Relaxed crystal structures

Y5Bi2Te4 (R-3m), relaxed in r2SCAN+rVV10:
{"group": "R-3m", "cell": {"a": 4.392, "c": 63.892}, "sites": [["Y", "3a", 0, 0, 0], ["Bi", "6c", 0, 0, 0.3619], ["Y", "6c", 0, 0, 0.7227], ["Te", "6c", 0, 0, 0.0853], ["Y", "6c", 0, 0, 0.4495], ["Te", "6c", 0, 0, 0.8073]]}

Y5Te6 (R-3m), no spin, relaxed in r2SCAN+rVV10:
{"group": "R-3m", "cell": {"a": 4.35, "c": 63.248}, "sites": [["Y", "3a", 0, 0, 0], ["Te", "6c", 0, 0, 0.361], ["Y", "6c", 0, 0, 0.7217], ["Te", "6c", 0, 0, 0.0841], ["Y", "6c", 0, 0, 0.4487], ["Te", "6c", 0, 0, 0.8071]]}

Pb4Bi5Te5 (Imm2), relaxed in r2SCAN+rVV10:
{"group": "Imm2", "cell": {"a": 4.574, "b": 45.198, "c": 4.657}, "sites": [["Bi", "2a", 0, 0, 0], ["Te", "2b", 0, 0.5, 0.0002], ["Te", "4d", 0, 0.0701, -0.0238], ["Pb", "4d", 0, 0.4281, -0.0033], ["Pb", "4d", 0, 0.1414, 0.0238], ["Te", "4d", 0, 0.3572, -0.0172], ["Bi", "4d", 0, 0.2142, 0.0248], ["Bi", "4d", 0, 0.2827, 0.0884]]}

Pb5Bi4Te5 (Imm2), no spin, relaxed in r2SCAN+rVV10:
{"group": "Imm2", "cell": {"a": 4.564, "b": 45.509, "c": 4.653}, "sites": [["Pb", "2a", 0, 0, 0], ["Te", "2b", 0, 0.5, -0.0251], ["Te", "4d", 0, 0.071, -0.0256], ["Pb", "4d", 0, 0.428, -0.0023], ["Pb", "4d", 0, 0.1408, 0.017], ["Te", "4d", 0, 0.3572, -0.0221], ["Bi", "4d", 0, 0.2142, 0.0196], ["Bi", "4d", 0, 0.2819, 0.081]]}

Pb8Bi9Te9 (Imm2), relaxed in r2SCAN+rVV10:
{"group": "Imm2", "cell": {"a": 4.561, "b": 84.293, "c": 4.655}, "sites": [["Bi", "2a", 0, 0, 0], ["Te", "2b", 0, 0.5, -0.0008], ["Te", "4d", 0, 0.0377, -0.0064], ["Pb", "4d", 0, 0.0768, 0.0138], ["Te", "4d", 0, 0.1147, 0.0031], ["Pb", "4d", 0, 0.1529, 0.0496], ["Bi", "4d", 0, 0.192, 0.0923], ["Bi", "4d", 0, 0.229, 0.1639], ["Bi", "4d", 0, 0.2687, 0.0998], ["Bi", "4d", 0, 0.3056, 0.158], ["Te", "4d", 0, 0.3466, 0.0127], ["Pb", "4d", 0, 0.3841, 0.0227], ["Te", "4d", 0, 0.4234, -0.0027], ["Pb", "4d", 0, 0.4613, 0.0019]]}

Pb8Bi9Te9 (Amm2), no spin, relaxed in r2SCAN+rVV10:
{"group": "Amm2", "cell": {"a": 4.555, "b": 84.398, "c": 4.659}, "sites": [["Bi", "2a", 0, 0, 0], ["Te", "2b", 0.5, 0, 0.4998], ["Te", "4d", 0, 0.0376, -0.0072], ["Pb", "4d", 0, 0.0765, 0.0112], ["Te", "4d", 0, 0.1145, -0.0016], ["Pb", "4d", 0, 0.1523, 0.041], ["Bi", "4d", 0, 0.1917, 0.0657], ["Bi", "4d", 0, 0.2278, 0.1396], ["Pb", "4e", 0.5, 0.0386, 0.5004], ["Te", "4e", 0.5, 0.0765, 0.4958], ["Pb", "4e", 0.5, 0.116, 0.5143], ["Te", "4e", 0.5, 0.1534, 0.5038], ["Bi", "4e", 0.5, 0.1957, 0.6278], ["Bi", "4e", 0.5, 0.2319, 0.5754]]}

Pb9Bi8Te9 (Amm2), no spin, relaxed in r2SCAN+rVV10:
{"group": "Amm2", "cell": {"a": 4.558, "b": 84.594, "c": 4.657}, "sites": [["Pb", "2a", 0, 0, 0.008], ["Te", "2b", 0.5, 0, 0.4987], ["Te", "4d", 0, 0.0383, -0.0013], ["Pb", "4d", 0, 0.0762, 0.0136], ["Te", "4d", 0, 0.1148, 0.0007], ["Pb", "4d", 0, 0.1519, 0.0377], ["Bi", "4d", 0, 0.1918, 0.0672], ["Bi", "4d", 0, 0.2276, 0.1325], ["Pb", "4e", 0.5, 0.0385, 0.5069], ["Te", "4e", 0.5, 0.0768, 0.4997], ["Pb", "4e", 0.5, 0.116, 0.5157], ["Te", "4e", 0.5, 0.1536, 0.5028], ["Bi", "4e", 0.5, 0.1958, 0.6295], ["Bi", "4e", 0.5, 0.2318, 0.5678]]}

Pb8Bi9Te9 (C2/m), relaxed in r2SCAN+rVV10:
{"group": "C2/m", "cell": {"a": 84.503, "b": 4.575, "c": 4.634, "beta": 93.62}, "sites": [["Bi", "2a", 0, 0, 0], ["Te", "2d", 0, 0.5, 0.5], ["Te", "4i", 0.0377, 0, 0.0432], ["Pb", "4i", 0.0766, 0, 0.1001], ["Te", "4i", 0.1146, 0, 0.1371], ["Pb", "4i", 0.1525, 0, 0.2207], ["Bi", "4i", 0.1918, 0, 0.2659], ["Bi", "4i", 0.2279, 0, 0.3877], ["Pb", "4i", 0.5386, 0, 0.5473], ["Te", "4i", 0.5766, 0, 0.5906], ["Pb", "4i", 0.6159, 0, 0.6521], ["Te", "4i", 0.6535, 0, 0.6874], ["Bi", "4i", 0.6956, 0, 0.8298], ["Bi", "4i", 0.732, 0, 0.8303]]}

Pb8Bi9Te9 (C2/m), relaxed in rev-vdW-DF2:
{"group": "C2/m", "cell": {"a": 84.822, "b": 4.603, "c": 4.637, "beta": 93.42}, "sites": [["Bi", "2a", 0, 0, 0], ["Te", "2d", 0, 0.5, 0.5], ["Te", "4i", 0.0377, 0, 0.0357], ["Pb", "4i", 0.0767, 0, 0.0843], ["Te", "4i", 0.1146, 0, 0.123], ["Pb", "4i", 0.1526, 0, 0.1932], ["Bi", "4i", 0.1917, 0, 0.2561], ["Bi", "4i", 0.2282, 0, 0.373], ["Pb", "4i", 0.5388, 0, 0.5393], ["Te", "4i", 0.5767, 0, 0.5797], ["Pb", "4i", 0.6162, 0, 0.6335], ["Te", "4i", 0.6538, 0, 0.6711], ["Bi", "4i", 0.6953, 0, 0.8123], ["Bi", "4i", 0.7322, 0, 0.823]]}

Bi9Sn8Te9 (C2/m), relaxed in r2SCAN+rVV10:
{"group": "C2/m", "cell": {"a": 83.38, "b": 4.48, "c": 4.619, "beta": 93.54}, "sites": [["Bi", "2a", 0, 0, 0], ["Te", "2d", 0, 0.5, 0.5], ["Te", "4i", 0.0382, 0, -0.0061], ["Sn", "4i", 0.0762, 0, 0.0986], ["Te", "4i", 0.1141, 0, 0.1037], ["Sn", "4i", 0.1513, 0, 0.2169], ["Bi", "4i", 0.19, 0, 0.2651], ["Bi", "4i", 0.227, 0, 0.3807], ["Sn", "4i", 0.5385, 0, 0.5358], ["Te", "4i", 0.5759, 0, 0.5466], ["Sn", "4i", 0.615, 0, 0.6503], ["Te", "4i", 0.6518, 0, 0.6547], ["Bi", "4i", 0.6948, 0, 0.8261], ["Bi", "4i", 0.732, 0, 0.8272]]}

Pb13Bi10Te15 (C2/m), relaxed in r2SCAN+rVV10:
{"group": "C2/m", "cell": {"a": 123.138, "b": 4.583, "c": 4.617, "beta": 92.49}, "sites": [["Te", "2a", 0, 0, 0], ["Pb", "2d", 0, 0.5, 0.5], ["Pb", "4i", 0.0263, 0, 0.031], ["Te", "4i", 0.0528, 0, 0.0616], ["Pb", "4i", 0.079, 0, 0.0938], ["Te", "4i", 0.1055, 0, 0.1243], ["Bi", "4i", 0.1315, 0, 0.159], ["Te", "4i", 0.1572, 0, 0.1776], ["Pb", "4i", 0.1835, 0, 0.2512], ["Bi", "4i", 0.2101, 0, 0.2768], ["Bi", "4i", 0.235, 0, 0.3904], ["Te", "4i", 0.5264, 0, 0.5307], ["Pb", "4i", 0.5528, 0, 0.5623], ["Te", "4i", 0.579, 0, 0.5924], ["Pb", "4i", 0.6055, 0, 0.6261], ["Te", "4i", 0.6315, 0, 0.6588], ["Pb", "4i", 0.6584, 0, 0.6919], ["Te", "4i", 0.6841, 0, 0.7174], ["Bi", "4i", 0.7127, 0, 0.8376], ["Bi", "4i", 0.7377, 0, 0.8329]]}

Pb13Bi10Te15 (Cm), relaxed in r2SCAN+rVV10:
{"group": "Cm", "cell": {"a": 7.968, "b": 4.571, "c": 71.931, "beta": 92.75}, "sites": [["Pb", "2a", 0, 0, 0], ["Pb", "2a", 0.0358, 0, 0.1571], ["Pb", "2a", 0.0944, 0, 0.3138], ["Pb", "2a", 0.1565, 0, 0.4705], ["Pb", "2a", 0.2178, 0, 0.6273], ["Pb", "2a", 0.3523, 0, 0.1049], ["Pb", "2a", 0.4075, 0, 0.2616], ["Pb", "2a", 0.4691, 0, 0.4182], ["Pb", "2a", 0.531, 0, 0.5749], ["Pb", "2a", 0.6722, 0, 0.0526], ["Pb", "2a", 0.7211, 0, 0.2094], ["Pb", "2a", 0.7817, 0, 0.366], ["Pb", "2a", 0.8439, 0, 0.5227], ["Bi", "2a", 0.0124, 0, 0.8422], ["Bi", "2a", 0.3105, 0, 0.7901], ["Bi", "2a", 0.3259, 0, 0.8678], ["Bi", "2a", 0.361, 0, 0.946], ["Bi", "2a", 0.602, 0, 0.7365], ["Bi", "2a", 0.6354, 0, 0.8139], ["Bi", "2a", 0.6986, 0, 0.8938], ["Bi", "2a", 0.9043, 0, 0.6806], ["Bi", "2a", 0.9369, 0, 0.7592], ["Bi", "2a", 0.9976, 0, 0.9217], ["Te", "2a", 0.0019, 0, 0.0794], ["Te", "2a", 0.0623, 0, 0.2361], ["Te", "2a", 0.1253, 0, 0.3927], ["Te", "2a", 0.1888, 0, 0.5494], ["Te", "2a", 0.2475, 0, 0.7035], ["Te", "2a", 0.3176, 0, 0.0271], ["Te", "2a", 0.375, 0, 0.1838], ["Te", "2a", 0.4376, 0, 0.3405], ["Te", "2a", 0.501, 0, 0.4971], ["Te", "2a", 0.5643, 0, 0.6539], ["Te", "2a", 0.6421, 0, 0.975], ["Te", "2a", 0.688, 0, 0.1316], ["Te", "2a", 0.7499, 0, 0.2883], ["Te", "2a", 0.8131, 0, 0.4449], ["Te", "2a", 0.8767, 0, 0.6016]]}

Pb13Bi10Te15 (R3m), relaxed in r2SCAN+rVV10:
{"group": "R3m", "cell": {"a": 4.608, "c": 212.482}, "sites": [["Te", "3a", 0, 0, 0], ["Bi", "3a", 0, 0, 0.3408], ["Te", "3a", 0, 0, 0.6834], ["Pb", "3a", 0, 0, 0.0252], ["Te", "3a", 0, 0, 0.3676], ["Pb", "3a", 0, 0, 0.7095], ["Te", "3a", 0, 0, 0.0518], ["Pb", "3a", 0, 0, 0.3937], ["Te", "3a", 0, 0, 0.7361], ["Pb", "3a", 0, 0, 0.0779], ["Te", "3a", 0, 0, 0.4203], ["Pb", "3a", 0, 0, 0.7622], ["Te", "3a", 0, 0, 0.1045], ["Pb", "3a", 0, 0, 0.4464], ["Te", "3a", 0, 0, 0.7888], ["Pb", "3a", 0, 0, 0.1306], ["Te", "3a", 0, 0, 0.473], ["Pb", "3a", 0, 0, 0.8149], ["Te", "3a", 0, 0, 0.1572], ["Pb", "3a", 0, 0, 0.4991], ["Te", "3a", 0, 0, 0.8415], ["Pb", "3a", 0, 0, 0.1833], ["Te", "3a", 0, 0, 0.5257], ["Pb", "3a", 0, 0, 0.8675], ["Te", "3a", 0, 0, 0.2099], ["Pb", "3a", 0, 0, 0.5515], ["Te", "3a", 0, 0, 0.8939], ["Bi", "3a", 0, 0, 0.2353], ["Te", "3a", 0, 0, 0.5769], ["Pb", "3a", 0, 0, 0.9186], ["Bi", "3a", 0, 0, 0.261], ["Bi", "3a", 0, 0, 0.6018], ["Bi", "3a", 0, 0, 0.9451], ["Bi", "3a", 0, 0, 0.286], ["Bi", "3a", 0, 0, 0.6297], ["Bi", "3a", 0, 0, 0.9705], ["Bi", "3a", 0, 0, 0.3147], ["Bi", "3a", 0, 0, 0.6555]]}
